Relaxed structures from a DFT study of gaseous MgHEt; name: ethylhydridomagnesium

They can include metastable forms and fragments. An ion may have rearranged or come apart. Learned potentials proposed many of the starting structures.

The neutral form of MgHEt (2 C, 6 H and 1 Mg atoms, singlet), relaxed in ωB97X-D3(BJ):
9
pbc="F F F"
Mg -0.663 0.001 1.853
H -1.446 -0.486 3.291
C 0.168 -0.406 -1.089
C 0.291 0.585 0.083
H 0.682 -0.057 -1.993
H 0.593 -1.385 -0.842
H -0.877 -0.579 -1.369
H -0.102 1.562 -0.228
H 1.354 0.765 0.293

The cation of MgHEt (2 C, 6 H and 1 Mg atoms, charge +1, doublet), relaxed in ωB97X-D3(BJ):
9
pbc="F F F"
Mg -0.639 -0.035 1.733
H -1.465 -0.729 2.991
C 0.111 -0.422 -0.945
C 0.458 0.77 -0.12
H 0.556 -0.258 -1.944
H 0.553 -1.357 -0.587
H -0.961 -0.541 -1.127
H -0.081 1.704 -0.278
H 1.469 0.868 0.277

The anion of MgHEt (2 C, 6 H and 1 Mg atoms, charge -1, doublet), relaxed in ωB97X-D3(BJ):
9
pbc="F F F"
Mg -0.417 0.383 2.049
H -1.367 -1.058 2.514
C 0.089 -0.425 -0.909
C 0.344 0.739 0.062
H 0.458 -0.252 -1.934
H 0.562 -1.35 -0.557
H -0.981 -0.65 -0.993
H -0.111 1.658 -0.339
H 1.422 0.954 0.107
